Relaxed structures from a DFT study of S on C's site at the Si core of the basal 30° Shockley partial in SiC (P63mc)

They can include metastable forms and reference structures, such as a clean host or a free molecule. Learned potentials proposed many of the starting structures, and made any amorphous part.

The defect in the dipole's cell (C447SSi448, charge -2), relaxed in r2SCAN:
896
Lattice="19.1785 -20.1684 -0.681 18.2296 20.1684 0.7312 0 0 12.3107" pbc="T T T"
Si 11.864 0.267 0.04
C 19.029 -2.834 0.145
C 24.286 -2.817 0.099
Si 20.789 -2.198 0.11
C 15.388 -0.33 0.079
C 17.275 -17.955 0.198
Si 20.838 -17.332 0.198
C 20.882 -5.352 0.225
Si 19.092 -4.729 0.216
Si 24.436 -4.706 0.244
Si 15.481 -2.219 0.185
C 15.556 -15.433 0.292
C 20.891 -15.44 0.253
Si 19.117 -14.812 0.266
C 19.145 -12.913 0.298
C 24.505 -12.925 0.319
Si 15.589 -12.292 0.331
Si 20.928 -12.292 0.297
C 15.592 -10.404 0.325
C 20.931 -10.398 0.3
Si 17.368 -9.774 0.301
Si 22.711 -9.764 0.319
C 17.357 -7.88 0.277
C 22.698 -7.86 0.306
Si 15.578 -7.263 0.293
Si 20.91 -7.244 0.272
C 15.556 -5.377 0.264
C 26.252 -5.315 0.342
Si 13.776 -4.757 0.306
C 13.735 -2.864 0.27
Si 10.247 -2.317 0.333
C 13.81 -12.905 0.37
C 10.258 -10.394 0.427
C 26.288 -10.402 0.383
Si 12.038 -9.777 0.376
C 12.032 -7.895 0.353
Si 10.253 -7.287 0.415
Si 26.27 -7.233 0.376
C 10.248 -5.415 0.418
Si 28.071 -9.769 0.452
C 28.064 -7.854 0.481
Si 8.479 -4.785 0.494
C 8.486 -2.907 0.533
C 31.692 -5.354 0.621
Si 29.916 -4.702 0.561
Si 8.664 0.251 0.588
C 3.226 -2.846 0.669
C 30.012 -2.806 0.664
Si 5.002 -2.219 0.651
Si 31.811 -2.19 0.724
C 5.077 -0.327 0.746
Si 3.329 0.317 0.777
Si 35.432 0.326 0.848
C 31.898 -0.295 0.858
Si 30.163 0.357 0.922
C 3.429 2.204 0.873
Si 7.05 2.788 0.934
C 8.848 2.117 0.984
C 30.208 2.247 1.032
Si 33.745 2.847 0.97
C 7.092 4.688 0.997
Si 5.304 5.337 0.967
Si 7.113 7.859 1.044
Si 28.484 2.965 1.143
Si 10.696 5.297 1.122
Si 32.023 5.37 1.075
C 10.692 7.213 1.128
C 28.49 4.821 1.165
Si 26.712 5.416 1.238
C 26.71 7.294 1.232
Si 12.474 7.853 1.209
Si 28.491 7.9 1.174
C 12.469 9.753 1.22
Si 24.929 10.397 1.227
C 24.931 12.278 1.222
C 24.99 2.257 1.309
Si 12.519 2.787 1.347
C 12.496 4.685 1.256
C 23.179 4.754 1.317
Si 16.074 5.35 1.325
Si 21.402 5.373 1.338
C 16.053 7.245 1.285
C 21.384 7.264 1.308
Si 17.828 7.876 1.305
Si 23.156 7.895 1.283
C 17.821 9.764 1.294
C 23.151 9.774 1.266
Si 14.253 10.39 1.266
Si 19.6 10.399 1.293
C 14.263 12.289 1.29
C 19.609 12.291 1.302
Si 12.484 12.924 1.259
Si 17.834 12.916 1.313
Si 23.161 12.909 1.27
C 17.864 14.802 1.348
C 23.178 14.79 1.301
Si 21.415 15.432 1.34
Si 25.056 0.361 1.421
C 14.336 2.191 1.414
C 19.699 2.217 1.418
Si 17.911 2.838 1.418
Si 23.217 2.868 1.362
C 17.862 4.726 1.354
Si 16.095 15.438 1.352
C 16.152 17.332 1.417
Si 17.937 17.967 1.427
C 23.329 -0.295 1.507
Si 19.795 0.322 1.521
C 18.012 19.859 1.502
C 18.049 -0.321 1.564
Si 14.445 0.299 1.592
C 19.936 -17.958 1.724
Si 18.171 -17.328 1.745
C 16.382 -2.847 1.724
C 21.7 -2.82 1.676
S 27.278 -2.684 1.715
Si 18.135 -2.21 1.674
Si 23.463 -2.178 1.654
C 12.658 -0.351 1.688
C 18.22 -15.438 1.8
Si 16.451 -14.809 1.831
Si 21.795 -14.818 1.801
C 21.823 -12.916 1.835
Si 18.256 -12.293 1.841
C 18.259 -10.402 1.839
Si 20.037 -9.769 1.835
C 14.691 -7.882 1.842
C 20.025 -7.872 1.814
Si 18.242 -7.254 1.808
Si 23.589 -7.232 1.848
C 18.216 -5.365 1.769
C 23.567 -5.329 1.8
Si 16.433 -4.74 1.784
Si 21.764 -4.716 1.757
Si 12.822 -2.233 1.802
C 16.476 -12.913 1.862
Si 12.929 -12.28 1.918
Si 23.608 -12.297 1.854
C 12.928 -10.4 1.907
C 23.608 -10.397 1.866
Si 14.703 -9.774 1.866
Si 25.39 -9.766 1.913
C 25.38 -7.853 1.915
Si 12.911 -7.268 1.879
C 12.89 -5.381 1.862
Si 27.209 -4.885 1.898
Si 11.111 -4.759 1.94
C 11.064 -2.833 1.947
Si 9.366 -9.777 1.974
C 9.362 -7.901 1.96
Si 7.59 -7.277 2.021
Si 28.987 -7.249 2.04
C 7.599 -5.402 2.043
C 29.012 -5.341 2.072
Si 5.84 -4.75 2.105
Si 7.665 -2.257 2.115
Si 32.606 -4.725 2.184
C 5.878 -2.857 2.163
Si 2.356 -2.205 2.22
C 7.827 -0.367 2.192
C 32.68 -2.828 2.27
Si 34.467 -2.2 2.291
Si 29.376 -2.127 2.286
C 2.426 -0.313 2.295
Si 0.674 0.324 2.321
Si 6.025 0.292 2.274
Si 27.65 0.532 2.349
C 34.538 -0.306 2.381
Si 32.782 0.336 2.422
C 6.128 2.177 2.441
Si 4.345 2.821 2.429
C 29.315 -0.275 2.493
C 32.852 2.221 2.507
C 4.398 4.715 2.49
Si 9.778 2.729 2.613
Si 31.102 2.864 2.574
C 9.792 4.648 2.626
C 31.129 4.751 2.62
Si 8 5.31 2.561
C 8.011 7.224 2.589
C 27.622 2.353 2.707
Si 29.375 5.412 2.696
C 29.379 7.292 2.706
Si 9.794 7.849 2.657
C 9.791 9.757 2.682
Si 25.854 2.915 2.819
C 25.828 4.787 2.795
Si 13.393 5.329 2.798
Si 24.055 5.394 2.841
C 13.377 7.231 2.763
C 24.045 7.28 2.82
Si 15.155 7.865 2.813
Si 20.494 7.884 2.845
Si 25.821 7.9 2.776
C 15.148 9.757 2.81
C 20.488 9.769 2.83
C 25.817 9.775 2.758
Si 11.577 10.387 2.751
Si 16.93 10.394 2.832
Si 22.265 10.402 2.809
C 11.586 12.292 2.784
C 16.941 12.288 2.848
C 22.272 12.289 2.811
Si 15.164 12.915 2.839
Si 20.5 12.915 2.841
C 11.605 2.137 2.888
C 22.349 2.232 2.92
Si 15.233 2.825 2.942
Si 20.57 2.849 2.943
C 15.189 4.714 2.864
C 20.524 4.737 2.888
Si 18.743 5.361 2.886
C 18.721 7.254 2.85
C 15.198 14.804 2.878
C 20.524 14.8 2.874
Si 18.758 15.436 2.896
C 26.038 -0.229 2.985
Si 22.433 0.338 3.031
C 17.031 2.207 2.966
C 18.807 17.328 2.956
C 15.396 -0.334 3.123
C 20.687 -0.31 3.079
Si 17.14 0.312 3.078
C 19.034 -2.834 3.227
C 24.424 -2.791 3.233
Si 20.794 -2.198 3.196
C 17.276 -17.955 3.277
Si 20.839 -17.332 3.274
C 20.892 -15.441 3.331
Si 19.118 -14.812 3.343
C 15.556 -5.377 3.338
C 20.885 -5.353 3.305
Si 19.093 -4.73 3.296
Si 24.471 -4.699 3.333
C 13.735 -2.868 3.327
Si 15.481 -2.222 3.25
Si 11.786 0.257 3.288
C 15.557 -15.433 3.37
C 13.811 -12.904 3.448
C 19.145 -12.913 3.376
C 24.503 -12.923 3.397
Si 15.59 -12.292 3.407
Si 20.929 -12.293 3.374
C 15.592 -10.405 3.4
C 20.931 -10.398 3.378
Si 17.368 -9.774 3.377
Si 22.712 -9.765 3.397
C 12.032 -7.895 3.43
C 17.357 -7.88 3.353
C 22.7 -7.861 3.384
Si 15.579 -7.263 3.37
Si 20.911 -7.246 3.351
C 26.276 -5.32 3.44
Si 13.777 -4.759 3.378
Si 26.143 -2.048 3.421
C 10.257 -10.392 3.505
C 26.289 -10.403 3.463
Si 12.038 -9.778 3.452
Si 28.073 -9.772 3.533
Si 10.252 -7.288 3.483
Si 26.28 -7.239 3.473
C 10.246 -5.418 3.488
C 28.07 -7.86 3.559
Si 8.476 -4.791 3.582
C 8.473 -2.918 3.643
Si 10.225 -2.315 3.593
C 31.703 -5.359 3.7
Si 29.935 -4.711 3.659
C 3.227 -2.845 3.741
Si 5.003 -2.218 3.72
C 30.071 -2.824 3.819
Si 31.845 -2.187 3.846
C 5.086 -0.326 3.79
Si 3.332 0.317 3.835
Si 8.591 0.265 3.836
Si 35.436 0.327 3.93
C 3.432 2.203 3.948
C 31.89 -0.292 3.963
Si 30.138 0.372 4.042
Si 7.035 2.805 4.02
Si 33.748 2.847 4.049
Si 5.301 5.341 4.045
C 8.813 2.14 4.081
C 30.215 2.249 4.123
C 7.084 4.698 4.076
Si 7.113 7.858 4.122
C 10.215 -0.506 4.155
Si 28.48 2.924 4.232
C 28.487 4.799 4.245
Si 10.697 5.298 4.197
Si 32.024 5.372 4.154
C 10.693 7.213 4.205
C 12.502 4.69 4.328
Si 26.716 5.411 4.317
C 26.712 7.292 4.309
Si 12.474 7.852 4.288
Si 28.491 7.902 4.252
C 12.47 9.752 4.3
C 23.152 9.775 4.343
Si 14.255 10.389 4.344
Si 24.929 10.399 4.304
C 24.931 12.28 4.298
Si 12.489 12.92 4.339
Si 23.162 12.909 4.345
C 24.991 2.27 4.385
Si 12.532 2.797 4.418
Si 23.217 2.871 4.438
C 17.861 4.726 4.432
C 23.179 4.756 4.394
Si 16.073 5.348 4.403
Si 21.402 5.374 4.415
C 16.053 7.245 4.363
C 21.384 7.265 4.386
Si 17.828 7.875 4.383
Si 23.156 7.895 4.36
C 17.821 9.763 4.373
Si 19.6 10.399 4.371
C 14.266 12.286 4.369
C 19.61 12.29 4.38
Si 17.836 12.915 4.392
C 17.867 14.802 4.428
C 23.178 14.791 4.374
Si 16.098 15.438 4.433
Si 21.415 15.432 4.416
Si 25.095 0.391 4.499
C 14.352 2.192 4.486
C 19.695 2.217 4.496
Si 17.908 2.836 4.496
C 16.159 17.332 4.503
Si 17.941 17.966 4.509
C 18.03 -0.319 4.643
C 23.35 -0.287 4.572
Si 19.784 0.322 4.6
C 18.015 19.859 4.583
Si 23.479 -2.174 4.748
C 12.842 -0.367 4.744
Si 14.529 0.298 4.654
C 19.939 -17.959 4.802
Si 18.173 -17.329 4.824
C 18.212 -5.365 4.846
Si 21.774 -4.719 4.834
C 16.371 -2.843 4.802
C 21.715 -2.821 4.751
Si 18.128 -2.209 4.751
C 18.22 -15.438 4.878
Si 16.451 -14.809 4.91
Si 21.792 -14.814 4.88
C 16.475 -12.912 4.941
C 21.821 -12.913 4.913
Si 18.256 -12.293 4.919
Si 23.608 -12.296 4.933
C 18.258 -10.402 4.916
C 23.609 -10.397 4.944
Si 14.707 -9.78 4.944
Si 20.036 -9.77 4.913
C 14.702 -7.895 4.919
C 20.023 -7.873 4.892
Si 18.24 -7.255 4.885
Si 23.592 -7.233 4.926
C 12.923 -5.42 4.939
C 23.577 -5.335 4.873
Si 16.427 -4.739 4.862
C 27.215 -2.728 4.901
Si 12.866 -2.261 4.875
Si 12.929 -12.279 4.996
C 12.928 -10.398 4.985
Si 25.392 -9.765 4.993
C 9.365 -7.893 5.038
C 25.382 -7.854 4.999
Si 12.927 -7.288 4.957
Si 11.15 -4.838 5.014
Si 27.202 -4.66 4.978
C 11.163 -3.009 5.015
Si 9.368 -9.773 5.053
Si 7.589 -7.279 5.1
Si 28.971 -7.224 5.119
C 7.591 -5.407 5.124
C 28.984 -5.316 5.144
Si 5.831 -4.756 5.184
C 5.846 -2.871 5.243
Si 7.602 -2.249 5.197
Si 32.61 -4.726 5.265
Si 2.364 -2.206 5.3
Si 29.063 -2.144 5.274
C 7.615 -0.358 5.292
C 32.697 -2.834 5.366
Si 34.474 -2.199 5.379
C 2.445 -0.313 5.372
Si 0.683 0.323 5.4
Si 5.929 0.307 5.366
C 29.177 -0.26 5.536
C 34.546 -0.305 5.46
Si 32.795 0.338 5.497
C 6.104 2.19 5.522
Si 4.334 2.832 5.509
C 32.856 2.224 5.587
C 4.392 4.722 5.568
Si 8.002 5.31 5.637
Si 9.796 2.743 5.682
Si 31.106 2.868 5.655
C 9.798 4.655 5.702
C 31.131 4.754 5.699
C 8.012 7.224 5.668
Si 9.795 7.849 5.736
C 27.59 2.37 5.78
Si 29.377 5.415 5.766
C 13.375 7.229 5.843
C 29.38 7.294 5.78
C 9.79 9.756 5.761
C 25.818 9.778 5.835
Si 11.573 10.393 5.829
C 10.242 -0.515 5.893
C 11.636 2.155 5.948
Si 25.837 2.933 5.896
C 15.187 4.713 5.945
C 25.821 4.8 5.874
Si 13.39 5.326 5.879
Si 24.051 5.4 5.919
C 18.722 7.255 5.928
C 24.043 7.284 5.897
Si 15.154 7.865 5.891
Si 20.495 7.884 5.923
Si 25.821 7.902 5.853
C 15.148 9.757 5.889
C 20.489 9.769 5.908
Si 16.93 10.394 5.91
Si 22.265 10.402 5.887
C 11.575 12.301 5.859
C 16.941 12.288 5.926
C 22.273 12.29 5.889
Si 15.164 12.915 5.918
Si 20.501 12.916 5.919
C 25.946 -0.284 6.031
C 17.028 2.207 6.047
C 22.35 2.232 5.996
Si 15.229 2.824 6.022
Si 20.57 2.849 6.019
C 20.524 4.737 5.965
Si 18.743 5.361 5.963
C 15.2 14.803 5.958
C 20.527 14.801 5.953
Si 18.76 15.437 5.976
C 18.812 17.33 6.037
C 20.692 -0.31 6.149
Si 22.441 0.339 6.099
Si 27.595 0.554 6.146
C 15.386 -0.33 6.233
Si 11.864 0.267 6.195
Si 17.134 0.313 6.175
C 19.033 -2.834 6.298
C 24.421 -2.801 6.313
Si 15.478 -2.219 6.339
Si 20.795 -2.199 6.269
C 17.276 -17.955 6.356
Si 20.839 -17.331 6.354
C 15.556 -15.433 6.45
C 20.891 -15.44 6.409
Si 19.118 -14.812 6.422
C 17.356 -7.881 6.431
Si 15.578 -7.263 6.448
Si 20.911 -7.246 6.427
C 15.554 -5.377 6.418
C 20.885 -5.355 6.379
Si 19.094 -4.731 6.37
Si 24.468 -4.699 6.415
C 13.733 -2.864 6.424
Si 26.205 -2.137 6.36
C 13.81 -12.905 6.527
C 19.146 -12.913 6.454
C 24.506 -12.925 6.474
Si 15.589 -12.292 6.487
Si 20.928 -12.293 6.452
C 15.592 -10.405 6.481
C 20.931 -10.398 6.455
C 26.29 -10.403 6.541
Si 12.038 -9.777 6.531
Si 17.368 -9.775 6.456
Si 22.711 -9.764 6.475
C 12.032 -7.894 6.508
C 22.698 -7.862 6.46
Si 26.283 -7.21 6.545
C 26.279 -5.296 6.505
Si 13.775 -4.757 6.461
Si 10.246 -2.317 6.488
C 10.258 -10.393 6.583
Si 28.071 -9.765 6.609
C 28.066 -7.852 6.636
Si 10.253 -7.287 6.57
C 10.248 -5.415 6.574
Si 8.479 -4.785 6.649
Si 29.907 -4.695 6.721
C 8.486 -2.907 6.688
Si 8.664 0.251 6.744
C 31.684 -5.349 6.773
C 3.228 -2.846 6.826
C 29.957 -2.801 6.811
Si 5.003 -2.219 6.806
Si 31.776 -2.19 6.886
C 5.078 -0.327 6.902
Si 3.329 0.317 6.933
C 31.889 -0.296 7.016
Si 35.434 0.327 7.009
C 3.429 2.204 7.029
Si 30.151 0.347 7.091
C 8.848 2.117 7.14
Si 7.05 2.788 7.089
Si 33.746 2.847 7.129
Si 5.304 5.337 7.122
C 30.204 2.243 7.192
C 7.092 4.687 7.153
Si 32.023 5.371 7.233
Si 7.114 7.86 7.2
Si 28.483 2.969 7.301
C 28.49 4.826 7.32
Si 10.696 5.298 7.278
C 10.692 7.214 7.285
Si 28.492 7.901 7.329
C 12.496 4.685 7.412
Si 26.713 5.421 7.393
C 16.053 7.246 7.441
C 26.711 7.298 7.386
Si 12.473 7.854 7.365
Si 23.155 7.896 7.438
C 12.467 9.755 7.377
C 23.151 9.775 7.421
Si 14.252 10.391 7.422
Si 19.6 10.399 7.449
Si 24.929 10.398 7.382
C 14.259 12.291 7.446
C 24.931 12.279 7.377
Si 12.478 12.926 7.415
Si 23.162 12.909 7.425
C 24.989 2.257 7.459
Si 12.519 2.787 7.503
Si 23.216 2.869 7.516
C 17.861 4.727 7.509
C 23.178 4.755 7.472
Si 16.074 5.35 7.48
Si 21.401 5.373 7.493
C 21.384 7.265 7.464
Si 17.828 7.876 7.46
C 17.821 9.764 7.451
C 19.61 12.291 7.458
Si 17.835 12.916 7.47
C 17.866 14.802 7.506
C 23.179 14.79 7.457
Si 16.097 15.439 7.512
Si 21.416 15.432 7.496
Si 25.062 0.357 7.575
C 14.336 2.191 7.569
C 19.695 2.218 7.571
Si 17.909 2.839 7.573
C 16.159 17.332 7.587
Si 17.941 17.967 7.59
C 18.044 -0.321 7.716
C 23.327 -0.296 7.659
Si 14.444 0.299 7.747
Si 19.79 0.323 7.673
C 18.014 19.86 7.661
C 21.703 -2.822 7.824
Si 18.128 -2.211 7.824
Si 23.474 -2.185 7.812
C 12.658 -0.351 7.843
C 19.937 -17.957 7.88
Si 18.172 -17.327 7.902
C 18.213 -5.367 7.921
Si 16.431 -4.741 7.937
Si 21.768 -4.72 7.91
C 16.377 -2.847 7.876
C 18.22 -15.438 7.955
Si 16.452 -14.809 7.987
Si 21.795 -14.818 7.957
C 16.476 -12.913 8.018
C 21.823 -12.915 7.99
Si 18.256 -12.293 7.996
Si 23.609 -12.295 8.01
C 18.258 -10.402 7.994
C 23.609 -10.395 8.021
Si 14.702 -9.774 8.022
Si 20.036 -9.771 7.99
C 14.691 -7.882 7.997
C 20.022 -7.874 7.968
Si 12.911 -7.268 8.035
Si 18.24 -7.255 7.962
Si 23.59 -7.232 8.002
C 12.89 -5.381 8.017
C 23.569 -5.339 7.95
C 27.197 -2.717 7.969
Si 12.822 -2.234 7.957
Si 12.928 -12.279 8.074
C 12.927 -10.399 8.063
Si 9.366 -9.777 8.13
Si 25.392 -9.759 8.068
C 9.363 -7.901 8.115
C 25.382 -7.846 8.07
Si 11.11 -4.759 8.095
Si 27.187 -4.653 8.06
C 11.063 -2.833 8.102
Si 7.591 -7.277 8.176
Si 28.965 -7.218 8.196
C 7.599 -5.402 8.199
C 28.975 -5.315 8.22
Si 5.841 -4.75 8.261
Si 32.591 -4.721 8.338
C 5.879 -2.857 8.319
Si 7.665 -2.257 8.27
Si 29.051 -2.159 8.345
C 7.828 -0.367 8.347
C 32.644 -2.826 8.423
Si 2.358 -2.205 8.377
Si 34.446 -2.198 8.447
Si 6.026 0.292 8.43
C 2.427 -0.313 8.451
C 34.529 -0.305 8.536
Si 0.675 0.324 8.478
Si 27.626 0.55 8.502
C 29.266 -0.291 8.632
Si 32.77 0.332 8.579
C 6.128 2.177 8.597
Si 4.345 2.821 8.585
C 4.398 4.715 8.645
C 32.848 2.219 8.663
Si 31.096 2.859 8.733
Si 8 5.31 8.716
C 8.012 7.224 8.745
Si 9.778 2.729 8.769
C 9.792 4.648 8.781
C 31.127 4.749 8.777
Si 9.793 7.852 8.813
C 9.788 9.759 8.838
C 27.611 2.368 8.861
C 25.825 4.797 8.947
Si 29.374 5.413 8.853
C 13.376 7.232 8.919
C 29.379 7.293 8.862
Si 25.82 7.902 8.932
C 25.817 9.776 8.914
Si 11.571 10.396 8.907
C 11.571 12.304 8.937
C 11.605 2.137 9.044
Si 25.846 2.926 8.968
C 15.188 4.714 9.019
C 20.522 4.738 9.043
Si 13.392 5.33 8.954
Si 18.741 5.362 9.041
Si 24.053 5.399 8.995
C 18.721 7.255 9.005
C 24.044 7.283 8.975
Si 15.155 7.867 8.968
Si 20.494 7.885 9.001
C 15.147 9.759 8.966
C 20.488 9.77 8.986
Si 16.928 10.395 8.987
Si 22.265 10.402 8.965
C 16.937 12.29 9.003
C 22.272 12.289 8.967
Si 15.158 12.918 8.995
Si 20.501 12.915 8.997
C 15.188 14.808 9.033
C 20.525 14.8 9.03
C 26.029 -0.239 9.123
C 17.031 2.207 9.121
C 22.343 2.234 9.071
Si 15.233 2.825 9.098
Si 20.566 2.85 9.096
Si 18.759 15.436 9.053
C 18.811 17.328 9.115
C 20.677 -0.31 9.226
Si 17.139 0.311 9.232
Si 22.422 0.34 9.177
Si 20.773 -2.199 9.335
C 15.395 -0.334 9.278
C 17.275 -17.955 9.432
Si 20.84 -17.332 9.429
Si 19.089 -4.731 9.446
C 19.018 -2.836 9.372
C 24.4 -2.794 9.373
Si 15.48 -2.223 9.404
Si 26.19 -2.112 9.406
Si 11.787 0.257 9.444
C 15.557 -15.433 9.525
C 20.892 -15.44 9.486
Si 19.118 -14.812 9.499
C 19.145 -12.913 9.531
Si 20.928 -12.293 9.529
C 20.93 -10.399 9.533
Si 17.368 -9.774 9.533
C 17.357 -7.88 9.508
C 22.695 -7.866 9.535
Si 15.579 -7.263 9.525
Si 20.908 -7.247 9.503
C 15.556 -5.377 9.493
C 20.878 -5.357 9.454
Si 13.777 -4.759 9.534
Si 24.459 -4.695 9.487
C 13.735 -2.868 9.482
C 13.811 -12.904 9.603
C 24.503 -12.922 9.552
Si 15.59 -12.291 9.563
C 15.592 -10.404 9.555
C 26.288 -10.402 9.616
Si 12.038 -9.777 9.607
Si 22.71 -9.766 9.551
C 12.032 -7.894 9.586
Si 10.252 -7.288 9.639
Si 26.278 -7.207 9.619
C 10.246 -5.418 9.644
C 26.268 -5.296 9.586
C 10.257 -10.392 9.661
Si 28.07 -9.763 9.686
C 28.062 -7.849 9.714
Si 8.476 -4.791 9.738
Si 10.226 -2.315 9.749
Si 29.895 -4.699 9.801
C 8.474 -2.918 9.799
C 31.678 -5.349 9.851
C 3.229 -2.845 9.898
C 29.929 -2.805 9.904
Si 5.004 -2.218 9.876
C 5.087 -0.326 9.945
Si 31.752 -2.187 9.969
Si 3.333 0.317 9.991
Si 8.591 0.266 9.992
C 31.862 -0.295 10.111
Si 35.432 0.327 10.083
C 3.432 2.204 10.103
Si 30.103 0.348 10.183
C 8.813 2.14 10.236
Si 7.035 2.805 10.176
Si 33.746 2.846 10.203
C 7.084 4.698 10.232
Si 5.301 5.342 10.2
C 10.216 -0.506 10.31
C 30.202 2.237 10.275
Si 32.024 5.372 10.308
Si 7.113 7.86 10.277
Si 28.473 2.923 10.387
C 28.484 4.799 10.402
Si 10.697 5.299 10.352
C 10.693 7.215 10.36
Si 12.473 7.855 10.442
Si 28.491 7.902 10.408
C 24.98 2.285 10.524
C 12.502 4.69 10.483
C 23.174 4.761 10.549
Si 26.714 5.412 10.471
C 16.052 7.245 10.518
C 21.383 7.267 10.541
C 26.711 7.293 10.465
Si 17.828 7.876 10.538
Si 23.155 7.896 10.516
C 12.467 9.756 10.454
C 17.821 9.764 10.528
C 23.152 9.775 10.498
Si 14.251 10.392 10.499
Si 19.599 10.399 10.527
Si 24.929 10.399 10.46
C 14.257 12.292 10.523
C 19.609 12.291 10.535
C 24.932 12.28 10.454
Si 12.475 12.928 10.493
Si 17.834 12.916 10.547
Si 23.162 12.909 10.501
C 23.179 14.79 10.53
Si 25.075 0.405 10.606
C 14.353 2.192 10.642
Si 12.532 2.797 10.574
Si 23.211 2.877 10.588
C 17.861 4.726 10.588
Si 16.073 5.348 10.558
Si 21.4 5.376 10.57
C 17.863 14.803 10.582
Si 16.092 15.439 10.586
Si 21.416 15.432 10.571
C 23.332 -0.285 10.711
C 19.695 2.217 10.651
Si 17.908 2.836 10.652
C 16.15 17.332 10.651
Si 17.936 17.967 10.661
C 18.012 19.859 10.737
Si 23.419 -2.178 10.846
C 18.029 -0.32 10.798
Si 14.53 0.298 10.81
Si 19.783 0.321 10.754
C 21.667 -2.822 10.883
Si 18.125 -2.21 10.905
C 12.843 -0.368 10.9
C 19.939 -17.959 10.956
Si 18.172 -17.329 10.978
C 18.22 -15.438 11.033
Si 21.792 -14.814 11.035
C 20.023 -7.872 11.047
Si 18.24 -7.254 11.04
C 18.211 -5.364 11.001
C 23.557 -5.343 11.02
Si 16.427 -4.739 11.017
Si 21.759 -4.718 10.981
C 16.369 -2.843 10.957
C 27.158 -2.726 11.023
Si 12.868 -2.261 11.031
Si 16.451 -14.809 11.064
C 16.475 -12.912 11.096
C 21.821 -12.913 11.068
Si 18.256 -12.293 11.074
Si 23.607 -12.296 11.088
C 12.928 -10.398 11.14
C 18.258 -10.401 11.072
C 23.607 -10.396 11.099
Si 14.707 -9.78 11.1
Si 20.036 -9.77 11.068
Si 25.39 -9.764 11.142
C 14.702 -7.895 11.075
C 25.376 -7.853 11.141
Si 12.928 -7.288 11.113
Si 23.584 -7.235 11.074
C 12.924 -5.42 11.095
Si 27.181 -4.65 11.136
Si 12.929 -12.279 11.151
Si 9.367 -9.773 11.208
C 9.365 -7.893 11.194
Si 11.151 -4.838 11.17
C 11.164 -3.009 11.171
Si 7.59 -7.279 11.255
Si 28.965 -7.217 11.272
C 7.592 -5.407 11.279
C 28.971 -5.313 11.302
Si 5.831 -4.756 11.339
Si 32.596 -4.725 11.412
C 5.847 -2.871 11.398
Si 7.602 -2.249 11.352
Si 29.013 -2.161 11.449
C 7.615 -0.358 11.447
C 32.663 -2.831 11.486
Si 2.363 -2.205 11.453
Si 34.455 -2.198 11.516
C 2.444 -0.313 11.527
Si 5.929 0.307 11.521
C 34.538 -0.306 11.609
Si 0.682 0.323 11.554
Si 32.786 0.336 11.641
C 29.164 -0.273 11.702
C 6.104 2.19 11.678
C 32.853 2.222 11.737
Si 4.335 2.833 11.664
C 4.392 4.723 11.723
Si 9.796 2.743 11.837
Si 31.103 2.865 11.802
Si 8.002 5.31 11.793
C 8.011 7.224 11.823
C 27.585 2.363 11.937
C 9.798 4.655 11.858
C 31.129 4.753 11.851
Si 29.375 5.414 11.92
C 29.38 7.293 11.936
Si 9.794 7.85 11.89
C 9.789 9.758 11.915
C 10.243 -0.515 12.049
Si 25.832 2.927 12.045
C 25.819 4.797 12.029
Si 13.39 5.326 12.034
C 13.375 7.229 11.997
Si 15.154 7.866 12.046
Si 25.82 7.901 12.009
C 15.147 9.758 12.043
C 25.818 9.777 11.991
Si 11.571 10.396 11.984
Si 22.265 10.402 12.043
C 11.571 12.304 12.017
C 22.272 12.29 12.044
C 25.902 -0.217 12.15
C 11.636 2.155 12.103
C 15.187 4.713 12.1
C 20.524 4.737 12.121
Si 18.743 5.361 12.119
Si 24.05 5.4 12.074
C 18.722 7.255 12.083
C 24.043 7.284 12.053
Si 20.494 7.885 12.079
C 20.489 9.77 12.064
Si 16.929 10.394 12.065
C 16.938 12.289 12.08
Si 15.16 12.916 12.072
Si 20.501 12.916 12.074
C 15.191 14.805 12.109
C 20.526 14.801 12.107
Si 18.759 15.437 12.129
Si 25.945 -2.051 12.222
Si 22.44 0.339 12.247
C 17.029 2.207 12.203
C 22.352 2.234 12.15
Si 15.23 2.824 12.178
Si 20.571 2.849 12.175
C 18.81 17.33 12.188
C 20.692 -0.309 12.305
Si 17.136 0.312 12.331
Si 27.587 0.545 12.3
